Relaxed structures from a DFT study of interstitial La at the 90° Shockley partial in Si (Fd-3m)

They can include metastable forms and reference structures, such as a clean host or a free molecule. Learned potentials proposed many of the starting structures, and made any amorphous part.

The defect in the dipole's cell (LaSi576, charge +2, net moment 1 μB), relaxed in r2SCAN:
577
Lattice="18.8602 -18.9094 0.0129 21.0645 18.9094 -0.0214 0 0 15.3992" pbc="T T T"
Si 19.684 -16.148 0.037
Si 21.864 -15.344 0.029
Si 15.086 -12.99 0.017
Si 21.754 -12.988 0.018
Si 17.308 -12.197 0.018
Si 23.936 -12.16 0.015
Si 10.553 -9.865 0.01
Si 17.267 -9.833 0.013
Si 23.904 -9.82 0.011
Si 19.492 -9.051 0.012
Si 19.514 -6.692 0.013
Si 26.123 -6.703 0.004
Si 8.26 -5.885 0.008
Si 15.067 -5.896 0.006
Si 21.741 -5.905 0.011
Si 28.336 -5.942 0.028
Si 28.371 -3.597 0.041
Si 34.814 -3.638 -0.005
Si 15.16 -3.53 0.005
Si 21.834 -3.548 0.012
Si 3.69 -2.76 0.023
Si 17.431 -2.756 0.007
Si 24.068 -2.761 0.007
Si 17.721 -0.407 0.015
Si 1.116 0.399 0.049
Si 19.954 0.399 -0.001
Si 20.238 2.748 0.009
Si 34.042 2.703 0.022
Si 7.351 2.788 0.002
Si 13.74 2.895 0.016
Si 22.484 3.546 0.011
Si 15.946 3.609 0.006
Si 36.253 3.558 0.008
Si 29.361 5.846 0.014
Si 16.012 5.945 0.01
Si 22.609 5.903 0.003
Si 31.616 6.64 -0.006
Si 18.221 6.714 0.003
Si 24.855 6.678 0.004
Si 24.891 9.045 0.002
Si 11.645 9.06 -0.007
Si 18.247 9.059 0.007
Si 13.847 9.829 0.025
Si 20.456 9.846 0
Si 27.126 9.826 0.009
Si 20.428 12.199 0.003
Si 27.105 12.202 -0.001
Si 16.021 12.937 -0.008
Si 22.636 12.991 -0.003
Si 22.549 15.348 0
Si 18.112 16.126 -0.006
Si 3.373 -0.401 0.09
Si 7.636 0.426 0.073
Si 29.293 3.451 0.079
Si 13.824 12.164 0.059
Si 30.588 -2.874 0.169
Si 13.343 0.613 0.262
Si 31.143 -0.653 0.747
Si 11.133 0.616 1.256
Si 33.364 -0.615 1.694
Si 11.717 -3.425 1.805
Si 10.582 2.867 1.761
Si 16.342 -16.146 1.946
Si 18.544 -15.342 1.946
Si 18.436 -12.986 1.94
Si 25.035 -12.959 1.925
Si 13.906 -12.251 1.938
Si 20.642 -12.196 1.938
Si 13.897 -9.859 1.929
Si 20.602 -9.841 1.934
Si 27.19 -9.822 1.909
Si 16.136 -9.061 1.939
Si 29.407 -9.1 1.929
Si 9.432 -9.044 1.937
Si 22.81 -9.044 1.936
Si 29.399 -6.781 1.938
Si 16.163 -6.685 1.941
Si 22.83 -6.694 1.934
Si 9.436 -6.639 1.927
Si 18.409 -5.908 1.938
Si 25.045 -5.915 1.928
Si 11.686 -5.824 1.868
Si 25.127 -3.564 1.931
Si 18.506 -3.544 1.942
Si 33.752 -2.908 1.941
Si 20.755 -2.754 1.933
Si 14.05 -2.701 1.908
Si 21.021 -0.402 1.916
Si 27.593 -0.439 1.895
Si 23.29 0.389 1.87
Si 37.718 0.403 1.924
Si 23.6 2.737 1.917
Si 4.103 2.759 1.939
Si 16.951 2.758 1.936
Si 32.74 3.393 1.929
Si 25.896 3.493 1.917
Si 6.248 3.609 1.908
Si 19.172 3.551 1.931
Si 12.713 3.73 1.922
Si 32.729 5.806 1.918
Si 19.29 5.905 1.929
Si 25.981 5.869 1.918
Si 12.736 6.037 1.932
Si 14.948 6.744 1.936
Si 21.514 6.7 1.926
Si 8.351 6.766 1.864
Si 28.266 9.033 1.933
Si 14.952 9.073 1.948
Si 21.554 9.058 1.928
Si 17.151 9.849 1.931
Si 23.778 9.845 1.924
Si 17.118 12.192 1.933
Si 23.759 12.209 1.925
Si 19.311 12.986 1.926
Si 25.981 13.007 1.924
Si 19.217 15.335 1.922
Si 21.403 16.14 1.919
Si 21.091 18.499 1.929
Si 31.591 -6.017 2.028
Si 4.841 -3.537 1.95
Si 27.344 -2.795 1.966
Si 7.063 -2.709 1.957
Si 14.519 -0.373 2.008
Si 4.499 0.413 2.007
Si 16.732 0.404 1.96
Si 30.388 2.644 2.032
Si 28.243 6.634 1.957
Si 31.575 -3.694 2.106
Si 6.807 -0.342 2.111
Si 29.783 0.348 2.347
Si 11.232 -0.343 3.461
Si 34.266 0.343 3.701
Si 9.479 3.683 3.697
Si 26.093 -9.072 3.84
Si 12.778 -9.029 3.844
Si 12.791 -6.63 3.823
Si 24.061 -2.764 3.849
Si 10.659 -2.65 3.753
Si 24.272 -0.411 3.823
Si 36.578 -0.419 3.797
Si 1.114 0.403 3.848
Si 26.49 0.368 3.779
Si 20.247 2.749 3.848
Si 33.998 2.709 3.827
Si 13.682 2.783 3.828
Si 22.492 3.544 3.832
Si 36.226 3.538 3.836
Si 22.619 5.905 3.843
Si 9.456 6.007 3.766
Si 31.609 6.64 3.848
Si 24.866 6.687 3.838
Si 24.908 9.062 3.842
Si 27.146 9.865 3.847
Si 27.148 12.255 3.843
Si 22.622 12.983 3.847
Si 22.525 15.339 3.842
Si 18.113 16.143 3.845
Si 19.673 -16.146 3.864
Si 21.855 -15.34 3.867
Si 15.077 -13.007 3.856
Si 21.747 -12.991 3.861
Si 17.3 -12.21 3.86
Si 23.937 -12.194 3.857
Si 10.55 -9.867 3.858
Si 23.894 -9.852 3.856
Si 17.267 -9.846 3.858
Si 19.492 -9.06 3.858
Si 19.517 -6.701 3.856
Si 26.09 -6.746 3.851
Si 28.305 -6.046 3.857
Si 15.051 -5.869 3.863
Si 21.741 -5.907 3.856
Si 8.324 -5.806 3.861
Si 28.324 -3.74 3.868
Si 21.835 -3.553 3.852
Si 34.822 -3.614 3.893
Si 15.118 -3.493 3.869
Si 8.314 -3.392 3.854
Si 3.661 -2.77 3.865
Si 17.408 -2.743 3.865
Si 3.345 -0.409 3.87
Si 17.702 -0.393 3.92
Si 13.426 0.426 3.901
Si 19.967 0.398 3.868
Si 26.969 2.694 3.873
Si 7.31 2.891 3.859
Si 15.894 3.558 3.858
Si 29.356 5.829 3.908
Si 15.989 5.91 3.86
Si 18.204 6.692 3.853
Si 11.647 6.772 3.854
Si 18.235 9.042 3.853
Si 11.641 9.091 3.861
Si 13.856 9.819 3.883
Si 20.444 9.838 3.852
Si 13.84 12.143 3.919
Si 20.415 12.193 3.85
Si 16.02 12.954 3.869
Si 30.454 -2.866 4.035
Si 29.312 3.43 3.968
Si 7.715 0.602 4.125
Si 29.89 -0.618 4.553
Si 9.914 0.606 5.127
Si 27.666 -0.625 5.524
Si 10.452 2.85 5.63
Si 11.708 -3.434 5.738
Si 33.41 -0.429 5.728
Si 37.718 0.397 5.709
Si 25.815 3.529 5.749
Si 8.364 6.747 5.714
Si 21.12 18.506 5.746
Si 16.345 -16.151 5.769
Si 18.545 -15.35 5.783
Si 18.43 -12.993 5.786
Si 25.032 -12.946 5.795
Si 13.953 -12.198 5.778
Si 20.637 -12.204 5.786
Si 20.593 -9.85 5.785
Si 13.92 -9.824 5.767
Si 27.197 -9.831 5.76
Si 22.8 -9.061 5.779
Si 29.402 -9.069 5.795
Si 9.429 -9.045 5.784
Si 16.155 -9.044 5.779
Si 16.177 -6.678 5.776
Si 22.811 -6.717 5.781
Si 29.396 -6.748 5.803
Si 9.435 -6.645 5.784
Si 18.42 -5.906 5.779
Si 25.022 -5.95 5.775
Si 11.681 -5.831 5.761
Si 4.825 -3.554 5.779
Si 25.073 -3.616 5.778
Si 18.517 -3.548 5.777
Si 27.283 -2.907 5.768
Si 20.762 -2.755 5.775
Si 33.701 -2.792 5.793
Si 7.033 -2.712 5.769
Si 14.012 -2.694 5.818
Si 21.03 -0.405 5.783
Si 4.332 0.406 5.818
Si 16.574 0.41 5.845
Si 23.258 0.402 5.755
Si 4.098 2.771 5.779
Si 16.944 2.752 5.784
Si 23.554 2.751 5.763
Si 19.177 3.542 5.774
Si 32.869 3.525 5.781
Si 6.251 3.63 5.799
Si 12.661 3.585 5.756
Si 12.705 5.929 5.764
Si 19.289 5.9 5.776
Si 25.959 5.895 5.772
Si 32.795 5.894 5.766
Si 14.915 6.699 5.787
Si 21.517 6.688 5.771
Si 28.213 6.684 5.789
Si 14.937 9.038 5.803
Si 21.554 9.048 5.772
Si 28.253 9.063 5.777
Si 17.144 9.818 5.78
Si 23.779 9.833 5.77
Si 17.123 12.16 5.778
Si 23.754 12.197 5.767
Si 19.309 12.985 5.774
Si 25.974 12.991 5.768
Si 19.224 15.341 5.769
Si 21.412 16.143 5.769
Si 31.596 -5.994 5.852
Si 31.571 -3.668 5.909
Si 6.537 -0.377 5.881
Si 14.256 -0.333 5.947
Si 30.638 2.691 5.87
Si 31.226 0.389 6.181
Si 9.818 -0.375 7.31
Si 26.695 0.324 7.507
Si 10.409 -2.683 7.596
Si 24.388 -0.418 7.623
Si 34.543 0.395 7.591
Si 26.94 2.69 7.63
Si 29.208 3.488 7.613
Si 9.471 3.675 7.588
Si 9.446 5.998 7.642
Si 19.676 -16.148 7.707
Si 21.858 -15.345 7.715
Si 15.098 -12.978 7.705
Si 21.752 -12.989 7.711
Si 17.317 -12.19 7.712
Si 23.935 -12.161 7.711
Si 10.552 -9.858 7.712
Si 17.272 -9.827 7.709
Si 23.903 -9.82 7.707
Si 12.79 -9.048 7.694
Si 19.495 -9.049 7.709
Si 26.111 -9.041 7.685
Si 12.814 -6.663 7.673
Si 19.513 -6.69 7.709
Si 26.122 -6.702 7.7
Si 8.26 -5.885 7.708
Si 15.069 -5.894 7.704
Si 21.739 -5.906 7.706
Si 28.339 -5.94 7.722
Si 28.373 -3.594 7.728
Si 34.813 -3.63 7.689
Si 8.188 -3.512 7.698
Si 15.161 -3.529 7.703
Si 21.827 -3.549 7.704
Si 3.691 -2.76 7.719
Si 17.432 -2.755 7.703
Si 24.057 -2.764 7.693
Si 17.722 -0.406 7.711
Si 36.745 -0.417 7.665
Si 1.112 0.399 7.723
Si 19.957 0.399 7.691
Si 20.242 2.748 7.704
Si 34.1 2.737 7.676
Si 7.349 2.789 7.701
Si 13.743 2.895 7.718
Si 22.489 3.545 7.699
Si 15.949 3.608 7.708
Si 36.295 3.572 7.678
Si 16.014 5.943 7.711
Si 22.608 5.902 7.701
Si 29.349 5.87 7.7
Si 31.615 6.65 7.686
Si 11.649 6.739 7.684
Si 18.223 6.712 7.703
Si 24.852 6.679 7.701
Si 24.89 9.045 7.701
Si 11.645 9.061 7.692
Si 18.248 9.058 7.706
Si 13.848 9.828 7.728
Si 20.457 9.845 7.698
Si 27.125 9.829 7.71
Si 20.429 12.199 7.694
Si 27.104 12.204 7.7
Si 16.02 12.942 7.695
Si 22.636 12.991 7.694
Si 22.549 15.349 7.691
Si 18.113 16.129 7.694
Si 3.37 -0.4 7.778
Si 7.636 0.426 7.77
Si 13.825 12.162 7.762
Si 30.588 -2.839 7.874
Si 13.344 0.613 7.963
Si 31.094 -0.574 8.378
Si 11.134 0.616 8.956
Si 33.408 -0.605 9.363
Si 11.718 -3.425 9.506
Si 10.58 2.867 9.461
Si 16.392 -16.139 9.613
Si 18.581 -15.336 9.635
Si 18.443 -12.981 9.634
Si 25.032 -12.959 9.622
Si 13.941 -12.22 9.631
Si 20.647 -12.197 9.635
Si 13.914 -9.836 9.627
Si 20.599 -9.845 9.631
Si 27.189 -9.82 9.607
Si 22.804 -9.055 9.634
Si 29.407 -9.098 9.627
Si 9.431 -9.042 9.638
Si 16.151 -9.045 9.637
Si 29.398 -6.778 9.635
Si 16.17 -6.674 9.64
Si 22.811 -6.712 9.631
Si 9.436 -6.637 9.629
Si 18.414 -5.902 9.637
Si 25.022 -5.947 9.625
Si 11.686 -5.824 9.568
Si 25.07 -3.608 9.624
Si 4.841 -3.537 9.649
Si 18.507 -3.54 9.64
Si 33.751 -2.905 9.641
Si 20.755 -2.753 9.629
Si 14.052 -2.702 9.608
Si 27.378 -0.553 9.56
Si 21.017 -0.401 9.611
Si 23.281 0.389 9.559
Si 37.764 0.411 9.593
Si 30.026 2.643 9.602
Si 23.592 2.737 9.614
Si 4.093 2.76 9.633
Si 16.958 2.756 9.637
Si 19.182 3.548 9.632
Si 25.881 3.492 9.604
Si 32.905 3.487 9.583
Si 6.241 3.608 9.605
Si 12.713 3.73 9.622
Si 19.292 5.902 9.629
Si 25.975 5.868 9.617
Si 32.768 5.861 9.612
Si 12.736 6.037 9.632
Si 28.236 6.632 9.65
Si 14.949 6.741 9.636
Si 21.516 6.697 9.626
Si 8.349 6.767 9.562
Si 28.265 9.033 9.634
Si 14.954 9.07 9.648
Si 21.555 9.056 9.626
Si 17.153 9.847 9.631
Si 23.779 9.844 9.624
Si 17.122 12.191 9.629
Si 23.759 12.209 9.623
Si 19.318 12.977 9.621
Si 25.982 13.007 9.625
Si 19.234 15.325 9.607
Si 21.415 16.138 9.615
Si 21.124 18.498 9.62
Si 31.59 -6.009 9.726
Si 27.281 -2.884 9.652
Si 7.063 -2.708 9.656
Si 14.523 -0.374 9.709
Si 4.495 0.413 9.701
Si 16.738 0.402 9.661
Si 31.569 -3.681 9.795
Si 6.804 -0.341 9.807
Si 29.485 0.288 9.882
Si 11.232 -0.343 11.161
La 31.821 1.297 11.283
Si 34.512 0.326 11.434
Si 9.475 3.683 11.396
Si 26.09 -9.078 11.541
Si 12.781 -9.029 11.544
Si 12.791 -6.63 11.524
Si 10.659 -2.65 11.453
Si 36.746 -0.454 11.509
Si 24.225 -0.418 11.53
Si 1.126 0.405 11.549
Si 26.433 0.352 11.489
Si 13.683 2.782 11.527
Si 34.25 2.82 11.505
Si 22.503 3.541 11.543
Si 22.62 5.904 11.546
Si 9.455 6.008 11.465
Si 31.613 6.635 11.541
Si 24.866 6.684 11.54
Si 24.908 9.059 11.543
Si 20.42 12.19 11.55
Si 27.148 12.252 11.545
Si 22.626 12.981 11.546
Si 22.531 15.337 11.543
Si 18.147 16.103 11.546
Si 19.677 -16.146 11.572
Si 15.357 -15.313 11.576
Si 21.858 -15.341 11.571
Si 15.111 -12.962 11.558
Si 21.746 -12.991 11.563
Si 17.332 -12.187 11.563
Si 23.937 -12.196 11.558
Si 10.55 -9.867 11.559
Si 23.891 -9.855 11.556
Si 17.279 -9.828 11.559
Si 19.501 -9.052 11.559
Si 26.08 -6.753 11.552
Si 19.517 -6.696 11.558
Si 28.297 -6.059 11.558
Si 15.053 -5.869 11.564
Si 21.739 -5.909 11.557
Si 8.323 -5.806 11.562
Si 28.296 -3.755 11.57
Si 21.824 -3.556 11.554
Si 34.837 -3.61 11.585
Si 15.12 -3.492 11.57
Si 8.313 -3.391 11.554
Si 3.665 -2.769 11.565
Si 24.046 -2.774 11.552
Si 17.411 -2.743 11.567
Si 3.354 -0.408 11.571
Si 17.708 -0.393 11.622
Si 13.427 0.425 11.601
Si 19.976 0.396 11.573
Si 20.255 2.748 11.554
Si 26.909 2.682 11.583
Si 7.303 2.892 11.557
Si 15.897 3.556 11.557
Si 29.355 5.825 11.599
Si 15.991 5.908 11.56
Si 18.205 6.689 11.553
Si 11.646 6.774 11.553
Si 18.237 9.039 11.551
Si 11.64 9.094 11.56
Si 13.857 9.82 11.58
Si 20.446 9.835 11.552
Si 27.147 9.86 11.551
Si 13.843 12.145 11.613
Si 16.025 12.953 11.564
Si 30.431 -2.879 11.719
Si 29.216 3.422 11.68
Si 7.711 0.602 11.824
Si 29.739 -0.669 12.246
Si 9.912 0.607 12.825
Si 27.581 -0.643 13.256
Si 10.45 2.851 13.328
Si 11.708 -3.435 13.438
Si 33.442 -0.448 13.444
Si 8.364 6.747 13.415
Si 16.388 -16.148 13.528
Si 18.578 -15.344 13.512
Si 18.438 -12.988 13.496
Si 25.031 -12.946 13.497
Si 13.958 -12.204 13.483
Si 20.643 -12.202 13.491
Si 13.919 -9.827 13.468
Si 20.594 -9.849 13.488
Si 27.197 -9.831 13.462
Si 22.8 -9.064 13.482
Si 29.402 -9.069 13.496
Si 9.429 -9.049 13.485
Si 16.156 -9.046 13.482
Si 16.176 -6.68 13.479
Si 22.806 -6.72 13.484
Si 29.394 -6.747 13.506
Si 9.434 -6.647 13.483
Si 25.016 -5.959 13.479
Si 31.596 -5.996 13.543
Si 18.42 -5.907 13.482
Si 11.68 -5.832 13.462
Si 4.825 -3.554 13.481
Si 25.055 -3.628 13.483
Si 18.517 -3.549 13.481
Si 27.264 -2.932 13.482
Si 20.763 -2.756 13.483
Si 33.711 -2.811 13.485
Si 7.032 -2.711 13.47
Si 14.012 -2.695 13.518
Si 21.032 -0.406 13.496
Si 4.33 0.407 13.525
Si 16.577 0.409 13.546
Si 23.262 0.4 13.483
Si 37.77 0.405 13.451
Si 23.559 2.748 13.486
Si 4.096 2.771 13.486
Si 16.945 2.751 13.485
Si 19.178 3.541 13.476
Si 25.824 3.527 13.487
Si 32.914 3.51 13.477
Si 6.25 3.629 13.502
Si 12.659 3.585 13.453
Si 12.705 5.929 13.462
Si 19.29 5.9 13.477
Si 25.962 5.892 13.474
Si 32.794 5.889 13.459
Si 14.915 6.699 13.484
Si 21.517 6.688 13.473
Si 28.222 6.661 13.498
Si 14.937 9.039 13.501
Si 21.554 9.048 13.474
Si 28.258 9.049 13.48
Si 17.144 9.817 13.477
Si 23.779 9.832 13.471
Si 17.126 12.158 13.477
Si 23.754 12.196 13.469
Si 19.315 12.974 13.477
Si 25.974 12.991 13.469
Si 19.24 15.328 13.483
Si 21.423 16.14 13.473
Si 21.156 18.505 13.462
Si 31.569 -3.666 13.596
Si 6.536 -0.376 13.584
Si 14.257 -0.334 13.647
Si 30.609 2.703 13.637
Si 31.147 0.293 13.963
Si 9.817 -0.375 15.009
Si 10.409 -2.683 15.296
Si 24.412 -0.418 15.348
Si 26.727 0.333 15.269
Si 34.529 0.372 15.331
Si 9.472 3.675 15.287
Si 9.447 5.997 15.342
Si 12.788 -9.052 15.396
Si 26.111 -9.042 15.388
Si 12.813 -6.666 15.373
Si 8.188 -3.512 15.398
Si 36.74 -0.421 15.37
Si 26.989 2.691 15.361
Si 11.65 6.739 15.383
